Relaxed point defects in BaTa6O16 (Amm2)

Each is one defect in a periodic cell, named by the atoms that it adds and removes. Nearby atoms may have rearranged, and its site needn't be the most stable one. Unless it was free, the lattice is the bulk crystal's, which may come from another functional.

F in place of one O atom (Ba8FO127Ta48, charge +1), relaxed in r2SCAN:
184
Lattice="7.7634 -10.2835 0 -7.7634 -10.2835 0 0 0 -15.1243" pbc="T T T"
O -1.961 -15.425 -14.451
O 1.962 -15.425 -14.451
O -1.962 -5.143 -14.451
O 1.962 -5.143 -14.451
O 0 -17.393 -13.904
O -3.888 -13.387 -13.9
O 0 -13.427 -13.896
O 3.889 -13.387 -13.9
O -3.888 -7.179 -13.899
O 3.888 -7.178 -13.899
O 0 -7.141 -13.896
O 0 -3.178 -13.903
Ta -1.939 -17.326 -13.824
Ta 1.938 -17.326 -13.824
Ta -1.941 -13.517 -13.829
Ta 1.942 -13.517 -13.829
Ta -1.942 -7.05 -13.829
Ta 1.941 -7.05 -13.829
Ta -1.938 -3.242 -13.824
Ta 1.939 -3.242 -13.824
O -1.94 -11.58 -13.663
O 1.94 -11.579 -13.663
O -1.941 -8.987 -13.661
O 1.942 -8.988 -13.662
O -5.883 -11.576 -13.621
O 5.884 -11.576 -13.621
O -5.879 -8.991 -13.621
O 5.88 -8.991 -13.62
O -3.858 -10.286 -12.297
O 0 -10.285 -12.308
O 3.858 -10.286 -12.297
F 0 -20.564 -12.228
Ta -5.686 -10.284 -12.155
Ta -1.892 -10.284 -12.166
Ta 1.892 -10.284 -12.166
Ta 5.686 -10.284 -12.155
O -1.942 -16.958 -11.92
O 1.942 -16.958 -11.92
O -1.947 -13.89 -11.926
O 1.948 -13.889 -11.926
O -1.947 -6.677 -11.926
O 1.947 -6.677 -11.926
O -1.942 -3.609 -11.92
O 1.944 -3.609 -11.92
O -5.852 -11.548 -10.671
O -1.94 -11.55 -10.672
O 1.941 -11.55 -10.671
O 5.853 -11.548 -10.67
O -5.85 -9.019 -10.671
O -1.94 -9.018 -10.672
O 1.941 -9.018 -10.672
O 5.852 -9.019 -10.671
Ta -1.939 -17.332 -10.065
Ta 1.939 -17.331 -10.065
Ta -1.94 -13.519 -10.071
Ta 1.943 -13.519 -10.071
Ta -1.941 -7.049 -10.07
Ta 1.942 -7.049 -10.07
Ta -1.938 -3.236 -10.065
Ta 1.94 -3.236 -10.065
O 0 -17.236 -9.786
O -3.883 -13.605 -9.797
O 0.001 -13.61 -9.801
O 3.884 -13.605 -9.797
O -3.883 -6.962 -9.797
O 0 -6.957 -9.801
O 3.884 -6.962 -9.797
O 0.001 -3.331 -9.786
O -1.943 -15.424 -9.407
O 1.944 -15.424 -9.407
O -1.943 -5.143 -9.407
O 1.944 -5.143 -9.407
O -3.884 -10.284 -9.068
O 0.001 -10.283 -9.057
O 3.885 -10.284 -9.068
O 0.001 0.001 -9.04
Ta -5.824 -10.284 -8.939
Ta -1.939 -10.284 -8.947
Ta 1.945 -10.284 -8.947
Ta 5.83 -10.284 -8.939
O -5.82 -12.317 -8.352
O -1.941 -12.319 -8.356
O 1.942 -12.319 -8.355
O 5.821 -12.317 -8.352
O -5.82 -8.251 -8.352
O 5.821 -8.251 -8.352
O -1.941 -8.249 -8.356
O 1.942 -8.249 -8.356
Ba 0.001 -15.42 -7.543
Ba -3.881 -5.141 -7.543
Ba 0.001 -5.146 -7.543
Ba 3.882 -5.142 -7.543
O -5.82 -10.284 -6.902
O -1.944 -10.284 -6.908
O 1.945 -10.284 -6.908
O 5.821 -10.284 -6.902
O 0.001 -8.307 -6.35
O 0 -18.59 -6.346
O -3.881 -12.262 -6.347
O 0 -12.261 -6.35
O 3.882 -12.262 -6.347
Ta -5.823 -12.19 -6.263
Ta -1.941 -12.19 -6.266
Ta 1.941 -12.19 -6.266
Ta 5.822 -12.19 -6.263
Ta -5.822 -8.377 -6.263
Ta -1.941 -8.377 -6.266
Ta 1.941 -8.377 -6.266
Ta 5.823 -8.377 -6.263
O -3.881 -8.305 -6.347
O 3.882 -8.305 -6.347
O 0 -1.978 -6.346
O -1.94 -16.73 -6.106
O 1.941 -16.73 -6.106
O -1.94 -14.12 -6.103
O 1.941 -14.12 -6.103
O -1.941 -6.447 -6.105
O 1.941 -6.447 -6.105
O -1.94 -3.837 -6.105
O 1.941 -3.837 -6.105
O 0 -15.428 -4.74
O -3.881 -5.143 -4.74
O 0 -5.142 -4.74
O 3.882 -5.143 -4.74
Ta -1.94 -15.426 -4.606
Ta 1.941 -15.426 -4.606
Ta -1.94 -5.141 -4.606
Ta 1.941 -5.141 -4.606
O -5.822 -11.822 -4.359
O -1.941 -11.823 -4.361
O 1.941 -11.822 -4.362
O 5.822 -11.822 -4.359
O -5.821 -8.744 -4.359
O -1.941 -8.744 -4.362
O 1.941 -8.744 -4.362
O 5.822 -8.744 -4.359
O -1.94 -16.688 -3.09
O 1.94 -16.689 -3.09
O -1.939 -14.164 -3.092
O 1.94 -14.164 -3.092
O -1.939 -6.403 -3.091
O 1.94 -6.403 -3.091
O -1.939 -3.879 -3.09
O 1.94 -3.879 -3.091
Ta -5.823 -12.197 -2.508
Ta -1.941 -12.198 -2.511
Ta 1.942 -12.198 -2.512
Ta 5.823 -12.197 -2.508
Ta -5.822 -8.371 -2.508
Ta -1.94 -8.37 -2.512
Ta 1.943 -8.37 -2.512
Ta 5.824 -8.371 -2.508
O 0 -18.751 -2.231
O -3.881 -12.1 -2.227
O 0 -12.1 -2.229
O 3.882 -12.1 -2.227
O -3.881 -8.467 -2.227
O 0 -8.467 -2.23
O 3.882 -8.467 -2.227
O 0 -1.816 -2.23
O -5.823 -10.284 -1.842
O -1.943 -10.283 -1.847
O 1.943 -10.283 -1.846
O 5.823 -10.283 -1.843
O -3.882 -5.141 -1.461
O 3.882 -5.141 -1.461
Ta -1.942 -15.427 -1.382
O 0 -15.427 -1.45
Ta 1.941 -15.427 -1.382
Ta -1.942 -5.141 -1.382
O 0 -5.14 -1.449
Ta 1.941 -5.141 -1.382
O -1.94 -17.468 -0.776
O 1.94 -17.468 -0.776
O -1.94 -13.39 -0.781
O 1.941 -13.39 -0.781
O -1.94 -7.178 -0.78
O 1.941 -7.178 -0.78
O -1.94 -3.099 -0.776
O 1.94 -3.099 -0.776
Ba -3.88 -10.284 -0.011
Ba -0.001 -10.283 -0.012
Ba 3.882 -10.285 -0.011
Ba 7.762 -10.281 -0.004

One interstitial F atom (Ba3FO48Ta18, charge -1), loosely relaxed in r2SCAN:
70
Lattice="-3.8817 -5.1418 7.5622 -3.8817 5.1418 7.5622 -11.6452 0 0" pbc="T T T"
O -11.65 -0.084 2.8
O -7.769 0.17 2.796
O -3.864 0.248 2.832
Ta -9.698 0.061 2.922
Ta -1.944 0.049 2.956
Ta -5.812 0.077 2.997
O -9.661 -1.26 4.396
O -13.674 -1.235 4.449
O -9.755 1.26 4.442
O -5.79 -1.248 4.529
O -13.525 1.284 4.479
O -5.851 1.25 4.579
Ta -9.698 -3.245 4.926
Ta -5.817 -3.228 4.882
Ta -13.612 -3.183 5.038
Ta -5.841 3.223 5.134
Ta -13.585 3.255 5.056
O -7.732 -3.252 5.223
O -11.663 -3.232 5.201
Ta -9.713 3.171 5.22
O -3.909 -3.308 5.303
O -11.655 3.346 5.407
O -7.772 3.316 5.445
O -3.879 3.347 5.371
Ta -9.724 -0.171 6.144
O -11.662 -0.103 6.05
O -7.762 -0.072 6.097
O -3.885 0.011 6.128
Ta -13.601 -0.026 6.185
Ta -5.843 -0.026 6.224
O -9.71 1.713 6.692
O -13.606 2.016 6.743
O -9.702 -2.147 6.762
O -13.605 -2.042 6.78
O -5.815 -2.038 6.843
O -5.795 2.058 6.803
F -9.725 3.825 7.279
Ba -11.67 -4.807 7.532
Ba -7.744 -4.84 7.531
Ba -3.894 -5.123 7.555
O -13.534 0.035 8.236
O -9.728 -0.067 8.252
O -5.854 0.048 8.277
O -7.768 2.017 8.64
O -11.616 2.072 8.649
Ta -9.675 1.96 8.715
O -15.525 2.13 8.74
O -11.651 -2.043 8.769
O -7.764 -2.023 8.808
O -15.513 -1.802 8.849
Ta -13.543 2.002 8.763
Ta -9.695 -1.899 8.919
Ta -5.795 -1.866 8.852
Ta -5.808 1.98 8.85
O -13.514 3.926 8.932
O -9.704 -3.865 8.98
O -13.707 -3.759 9.031
O -5.705 -3.784 9.037
Ta -13.578 -1.82 8.984
O -5.93 3.906 9.002
O -9.645 3.681 9.544
O -13.552 1.562 10.63
O -9.682 1.387 10.671
O -5.881 1.58 10.733
O -9.738 -1.626 10.805
O -5.848 -1.511 10.788
O -13.535 -1.582 10.854
O -13.584 0.086 12.99
O -9.716 0.004 13.241
O -17.47 0.05 13.251

O in place of one Ba atom (Ba2O49Ta18, charge -3, atomic moments summing to 0.9 μB), loosely relaxed in r2SCAN:
69
Lattice="-3.8817 -5.1417 7.5622 -3.8817 5.1417 7.5622 -11.6451 0 0" pbc="T T T"
Ta -1.86 -0.062 2.784
O -7.748 0.012 2.774
Ta -9.753 0.049 2.868
Ta -5.771 0.073 2.939
O -3.889 0.353 2.913
O -11.603 0.338 3.054
O -13.555 -1.232 4.413
O -9.717 -1.236 4.432
O -5.795 -1.205 4.448
O -13.586 1.259 4.44
O -9.56 1.281 4.486
O -5.92 1.306 4.514
Ta -13.584 -3.269 5.049
Ta -9.704 -3.193 5.011
Ta -5.776 -3.198 5.027
Ta -13.606 3.201 5.014
Ta -9.669 3.239 5.015
Ta -5.793 3.299 5.078
O -3.866 -3.213 5.185
O -3.878 3.267 5.228
O -7.761 -3.255 5.311
O -11.618 3.305 5.297
O -11.626 -3.294 5.362
O -7.751 3.406 5.385
Ta -13.589 0.019 6.08
O -11.623 0.03 6.052
Ta -9.709 0.016 6.142
O -7.754 -0.026 6.139
O -3.874 0.021 6.102
Ta -5.835 0.048 6.182
O -13.594 -2.02 6.726
O -9.689 -2.008 6.762
O -5.797 -2.015 6.761
O -13.586 2.068 6.758
O -9.67 2.065 6.783
O -5.804 2.102 6.81
Ba -7.728 -4.834 7.5
Ba -11.716 4.962 7.564
O -13.441 -0.012 8.146
O -9.784 0.002 8.201
O -5.827 0.027 8.2
O -7.756 -2.011 8.753
Ta -13.562 -1.913 8.775
O -11.632 -1.942 8.786
Ta -9.693 -1.882 8.837
Ta -5.766 -1.879 8.82
O -15.495 -1.831 8.829
O -15.465 1.574 8.82
Ta -13.573 1.881 8.817
Ta -9.603 1.921 8.834
O -11.621 2.066 8.753
O -13.55 -3.829 8.933
O -9.782 -3.824 8.931
O -7.752 1.623 8.85
Ta -5.733 2.024 8.859
O -5.75 -3.813 8.979
O -9.533 3.853 9.041
O -13.705 3.791 9.102
O -4.769 3.805 9.067
O -6.735 3.758 9.167
O -13.533 -1.55 10.73
O -5.829 -1.529 10.726
O -9.77 1.574 10.748
O -9.707 -1.54 10.755
O -13.535 1.514 10.75
O -5.74 1.567 10.755
O -17.472 -0.005 13.171
O -9.656 0.057 13.191
O -13.594 0.03 13.254
